Relaxed structures from a DFT study of atomic B adsorbed on Cu(111)

They can include metastable forms and reference structures, such as a clean host or a free molecule. Learned potentials proposed many of the starting structures, and made any amorphous part.

A slab (BCu64), relaxed in rev-vdW-DF2 with the first 32 atoms held:
65
Lattice="10.2041 0 0 -5.102 8.837 0 0 0 20" pbc="T T F"
Cu 1.276 0.736 6
Cu 3.826 0.736 6
Cu 6.378 0.736 6
Cu 8.929 0.736 6
Cu 0 2.946 6
Cu 2.551 2.946 6
Cu 5.102 2.946 6
Cu 7.653 2.946 6
Cu -1.276 5.155 6
Cu 1.275 5.155 6
Cu 3.826 5.155 6
Cu 6.378 5.155 6
Cu -2.551 7.364 6
Cu 0 7.364 6
Cu 2.551 7.364 6
Cu 5.102 7.364 6
Cu 0 0 8.083
Cu 2.551 0 8.083
Cu 5.102 0 8.083
Cu 7.653 0 8.083
Cu -1.276 2.209 8.083
Cu 1.275 2.209 8.083
Cu 3.826 2.209 8.083
Cu 6.378 2.209 8.083
Cu -2.551 4.418 8.083
Cu 0 4.418 8.083
Cu 2.551 4.418 8.083
Cu 5.102 4.418 8.083
Cu -3.827 6.628 8.083
Cu -1.276 6.628 8.083
Cu 1.276 6.628 8.083
Cu 3.826 6.628 8.083
Cu 3.8 3.686 10.149
Cu -2.582 5.934 10.139
Cu -0.062 5.921 10.108
Cu 5.103 5.928 10.106
Cu -3.859 8.148 10.146
Cu -1.312 8.146 10.148
Cu -0.046 1.477 10.159
Cu 2.513 1.529 10.186
Cu 5.08 1.474 10.156
Cu 7.62 1.472 10.16
Cu -1.311 3.697 10.156
Cu 1.238 3.688 10.159
Cu 6.346 3.7 10.156
Cu 2.522 5.874 10.155
Cu 1.265 8.079 10.182
Cu 3.775 8.087 10.185
Cu 6.354 0.695 12.223
Cu 8.869 0.7 12.224
Cu 1.246 0.809 12.223
Cu 3.769 0.81 12.223
Cu -0.091 2.922 12.219
Cu 5.11 2.917 12.218
Cu 7.613 2.919 12.227
Cu -1.409 5.175 12.219
Cu 0.941 5.169 12.172
Cu 4.076 5.158 12.157
Cu 6.426 5.173 12.219
Cu -2.596 7.428 12.217
Cu -0.093 7.416 12.21
Cu 5.108 7.414 12.212
Cu 2.504 3.182 12.364
Cu 2.515 7.181 12.385
B 2.514 5.193 13.203

A slab (BCu64), relaxed in rev-vdW-DF2 with the first 32 atoms held:
65
Lattice="10.2041 0 0 -5.102 8.837 0 0 0 20" pbc="T T F"
Cu 1.276 0.736 6
Cu 3.826 0.736 6
Cu 6.378 0.736 6
Cu 8.929 0.736 6
Cu 0 2.946 6
Cu 2.551 2.946 6
Cu 5.102 2.946 6
Cu 7.653 2.946 6
Cu -1.276 5.155 6
Cu 1.275 5.155 6
Cu 3.826 5.155 6
Cu 6.378 5.155 6
Cu -2.551 7.364 6
Cu 0 7.364 6
Cu 2.551 7.364 6
Cu 5.102 7.364 6
Cu 0 0 8.083
Cu 2.551 0 8.083
Cu 5.102 0 8.083
Cu 7.653 0 8.083
Cu -1.276 2.209 8.083
Cu 1.275 2.209 8.083
Cu 3.826 2.209 8.083
Cu 6.378 2.209 8.083
Cu -2.551 4.418 8.083
Cu 0 4.418 8.083
Cu 2.551 4.418 8.083
Cu 5.102 4.418 8.083
Cu -3.827 6.628 8.083
Cu -1.276 6.628 8.083
Cu 1.276 6.628 8.083
Cu 3.826 6.628 8.083
Cu 6.341 3.697 10.146
Cu 5.067 5.911 10.148
Cu -3.861 8.121 10.148
Cu -1.307 8.124 10.146
Cu 1.246 8.117 10.15
Cu 3.793 8.119 10.143
Cu -0.031 1.493 10.153
Cu 2.514 1.492 10.152
Cu 5.074 1.489 10.153
Cu 7.625 1.49 10.15
Cu -1.307 3.7 10.155
Cu 1.246 3.699 10.151
Cu 3.792 3.705 10.152
Cu -2.586 5.911 10.151
Cu -0.032 5.909 10.154
Cu 2.518 5.907 10.153
Cu 1.234 0.765 12.226
Cu 3.783 0.765 12.21
Cu 6.337 0.759 12.227
Cu 8.891 0.873 12.246
Cu -0.034 2.999 12.212
Cu 2.512 2.969 12.211
Cu 5.056 2.969 12.21
Cu 7.599 2.996 12.213
Cu -1.321 5.181 12.223
Cu 1.212 5.157 12.212
Cu 3.781 5.178 12.227
Cu 6.349 5.162 12.211
Cu 2.412 7.328 12.245
Cu 5.139 7.343 12.232
Cu -2.572 7.385 12.211
Cu -0.072 7.385 12.213
B 3.773 8.128 13.343

A slab (BCu64), relaxed in rev-vdW-DF2 with the first 32 atoms held:
65
Lattice="10.2041 0 0 -5.102 8.837 0 0 0 20" pbc="T T F"
Cu 1.276 0.736 6
Cu 3.826 0.736 6
Cu 6.378 0.736 6
Cu 8.929 0.736 6
Cu 0 2.946 6
Cu 2.551 2.946 6
Cu 5.102 2.946 6
Cu 7.653 2.946 6
Cu -1.276 5.155 6
Cu 1.275 5.155 6
Cu 3.826 5.155 6
Cu 6.378 5.155 6
Cu -2.551 7.364 6
Cu 0 7.364 6
Cu 2.551 7.364 6
Cu 5.102 7.364 6
Cu 0 0 8.083
Cu 2.551 0 8.083
Cu 5.102 0 8.083
Cu 7.653 0 8.083
Cu -1.276 2.209 8.083
Cu 1.275 2.209 8.083
Cu 3.826 2.209 8.083
Cu 6.378 2.209 8.083
Cu -2.551 4.418 8.083
Cu 0 4.418 8.083
Cu 2.551 4.418 8.083
Cu 5.102 4.418 8.083
Cu -3.827 6.628 8.083
Cu -1.276 6.628 8.083
Cu 1.276 6.628 8.083
Cu 3.826 6.628 8.083
Cu -0.025 1.488 10.145
Cu 2.527 1.486 10.145
Cu 7.631 1.492 10.144
Cu -1.301 3.696 10.141
Cu 1.25 3.696 10.144
Cu -0.028 5.899 10.143
Cu 5.08 1.482 10.153
Cu 3.806 3.692 10.156
Cu 6.353 3.695 10.159
Cu -2.574 5.907 10.159
Cu 2.524 5.91 10.156
Cu 5.078 5.905 10.154
Cu -3.844 8.113 10.156
Cu -1.294 8.115 10.153
Cu 1.245 8.119 10.151
Cu 3.797 8.114 10.156
Cu 1.226 0.759 12.21
Cu 3.73 0.793 12.246
Cu 6.416 0.801 12.244
Cu 8.917 0.758 12.21
Cu -0.03 2.962 12.214
Cu 2.507 2.977 12.21
Cu 5.073 2.97 12.236
Cu 7.639 2.98 12.211
Cu -1.313 5.149 12.211
Cu 1.251 5.152 12.21
Cu 3.799 5.174 12.216
Cu 6.344 5.175 12.215
Cu -0.035 7.296 12.243
Cu -2.584 7.378 12.235
Cu 2.521 7.382 12.234
Cu 5.073 7.379 12.216
B 5.076 0.013 13.389

A slab (BCu64), relaxed in rev-vdW-DF2 with the first 32 atoms held:
65
Lattice="10.2041 0 0 -5.102 8.837 0 0 0 20" pbc="T T F"
Cu 1.276 0.736 6
Cu 3.826 0.736 6
Cu 6.378 0.736 6
Cu 8.929 0.736 6
Cu 0 2.946 6
Cu 2.551 2.946 6
Cu 5.102 2.946 6
Cu 7.653 2.946 6
Cu -1.276 5.155 6
Cu 1.275 5.155 6
Cu 3.826 5.155 6
Cu 6.378 5.155 6
Cu -2.551 7.364 6
Cu 0 7.364 6
Cu 2.551 7.364 6
Cu 5.102 7.364 6
Cu 0 0 8.083
Cu 2.551 0 8.083
Cu 5.102 0 8.083
Cu 7.653 0 8.083
Cu -1.276 2.209 8.083
Cu 1.275 2.209 8.083
Cu 3.826 2.209 8.083
Cu 6.378 2.209 8.083
Cu -2.551 4.418 8.083
Cu 0 4.418 8.083
Cu 2.551 4.418 8.083
Cu 5.102 4.418 8.083
Cu -3.827 6.628 8.083
Cu -1.276 6.628 8.083
Cu 1.276 6.628 8.083
Cu 3.826 6.628 8.083
Cu 2.512 1.49 10.148
Cu 1.238 3.705 10.15
Cu -0.036 5.912 10.144
Cu 2.513 5.913 10.15
Cu 5.068 5.916 10.148
Cu -0.036 1.496 10.153
Cu 5.069 1.492 10.155
Cu 7.623 1.49 10.151
Cu -1.31 3.699 10.153
Cu 3.79 3.703 10.152
Cu 6.344 3.701 10.155
Cu -2.582 5.909 10.151
Cu -3.855 8.117 10.155
Cu -1.306 8.119 10.151
Cu 1.244 8.123 10.153
Cu 3.789 8.12 10.153
Cu 1.228 0.761 12.213
Cu 3.769 0.791 12.215
Cu 6.342 0.794 12.213
Cu 8.888 0.76 12.212
Cu 7.586 2.948 12.213
Cu -0.049 2.967 12.228
Cu 2.518 2.957 12.213
Cu 5.053 2.975 12.225
Cu -1.42 5.115 12.246
Cu 1.303 5.14 12.239
Cu 3.801 5.178 12.214
Cu 6.302 5.178 12.216
Cu -2.59 7.387 12.232
Cu 2.508 7.396 12.227
Cu 5.057 7.393 12.213
Cu -0.037 7.511 12.246
B -0.069 5.932 13.343
